Relaxed structures: Fm-3m ScAs(100) on P63/mmc MoS2(0001)

3 cells of ScAs(100) on 5 of MoS2(0001), with [001] along [1-100]; the film is strained by +0.5% and −3.3% in the plane and +0.8% along its normal. The learned potential PET-MAD placed the film on the substrate, for up to three pairs of terminations. DFT then relaxed up to 6 Å on each side of the interface, with the rest of the substrate held and the rest of the film rigid, and the same atoms of each slab alone.

The interface (15 As, 20 Mo, 40 S and 15 Sc atoms), relaxed in r2SCAN+rVV10:
90
Lattice="0 5.4989 0 -7.9369 -2.7494 0 0 0 50.4" pbc="T T F"
S -6.351 -1.832 7.279
S -4.763 0.918 7.279
S -1.589 0.918 7.279
S -3.176 3.667 7.279
S -0.001 3.667 7.279
Mo -4.764 -0.916 8.835
Mo -6.352 1.833 8.835
Mo -3.177 1.833 8.835
Mo -0.002 1.833 8.835
Mo -1.59 4.583 8.835
S -6.352 -1.831 10.39
S -4.764 0.918 10.39
S -1.589 0.918 10.39
S -3.177 3.668 10.39
S -0.002 3.668 10.39
S -4.762 -0.916 13.44
S -6.349 1.833 13.44
S -3.175 1.833 13.44
S 0 1.833 13.44
S -1.587 4.582 13.44
Mo -6.349 -1.833 14.996
Mo -4.762 0.916 14.996
Mo -1.587 0.916 14.996
Mo -3.175 3.666 14.996
Mo 0 3.666 14.996
S -4.762 -0.916 16.551
S -6.349 1.833 16.551
S -3.175 1.833 16.551
S 0 1.833 16.551
S -1.587 4.582 16.551
S -6.349 -1.833 19.641
S -4.762 0.916 19.641
S -1.587 0.916 19.641
S -3.175 3.666 19.641
S 0 3.666 19.641
Mo -4.762 -0.916 21.197
Mo -6.349 1.833 21.197
Mo -3.175 1.833 21.197
Mo 0 1.833 21.197
Mo -1.587 4.582 21.197
S -6.349 -1.833 22.753
S -4.762 0.916 22.753
S -1.587 0.916 22.753
S -3.175 3.666 22.753
S 0 3.666 22.753
S -4.737 -0.886 25.809
S -6.331 1.845 25.769
S -0.011 1.844 25.767
S -3.172 1.875 25.832
S -1.608 4.612 25.806
Mo -6.349 -1.813 27.315
Mo -7.932 0.936 27.313
Mo -4.763 0.945 27.366
Mo -1.581 0.944 27.363
Mo -3.172 3.701 27.397
S -7.913 -0.89 28.864
S -4.802 -0.888 28.926
S -6.37 1.859 28.866
S -1.541 4.611 28.922
S -3.17 1.863 28.959
As -3.14 -0.53 32.053
As -5.785 2.234 32.06
Sc -3.141 2.211 32.141
As -0.495 2.235 32.061
Sc -5.776 -0.524 32.185
Sc -0.505 4.976 32.188
Sc -3.141 -0.512 34.833
Sc -5.781 2.239 34.841
As -3.14 2.236 34.846
Sc -0.5 2.24 34.842
As -5.787 -0.51 34.856
As -0.494 4.989 34.857
Sc -5.786 -0.511 37.59
As -3.141 -0.51 37.59
As -5.786 2.239 37.59
Sc -3.141 2.239 37.59
As -0.495 2.239 37.59
Sc -0.495 4.988 37.59
As -5.788 -0.509 40.32
Sc -3.14 -0.506 40.343
Sc -5.786 2.244 40.343
As -3.142 2.24 40.32
Sc -0.495 2.244 40.343
As -0.496 4.99 40.32
Sc -5.789 -0.504 42.974
Sc -3.143 2.245 42.974
Sc -0.497 4.995 42.974
As -3.141 -0.507 43.166
As -5.787 2.243 43.166
As -0.495 2.243 43.166

The strained slab of Fm-3m ScAs(100) alone (15 As and 15 Sc atoms), relaxed in r2SCAN+rVV10:
30
Lattice="0 5.4989 0 -7.9369 -2.7494 0 0 0 25.6" pbc="T T F"
As -3.142 -0.474 7.222
As -5.787 2.275 7.221
As -0.496 2.275 7.221
Sc -5.787 -0.475 7.418
Sc -3.141 2.275 7.418
Sc -0.496 5.024 7.418
Sc -3.141 -0.476 10.033
Sc -5.787 2.274 10.033
Sc -0.495 2.274 10.033
As -5.787 -0.476 10.076
As -3.141 2.274 10.076
As -0.495 5.023 10.076
Sc -5.785 -0.477 12.798
As -3.139 -0.477 12.798
As -5.785 2.272 12.798
Sc -3.139 2.272 12.798
As -0.494 2.272 12.798
Sc -0.494 5.022 12.798
As -5.787 -0.476 15.529
As -3.141 2.274 15.529
As -0.495 5.023 15.529
Sc -3.139 -0.473 15.551
Sc -5.785 2.277 15.551
Sc -0.494 2.277 15.551
Sc -5.787 -0.471 18.182
Sc -3.142 2.278 18.182
Sc -0.496 5.028 18.182
As -3.14 -0.473 18.375
As -5.786 2.276 18.375
As -0.494 2.276 18.375
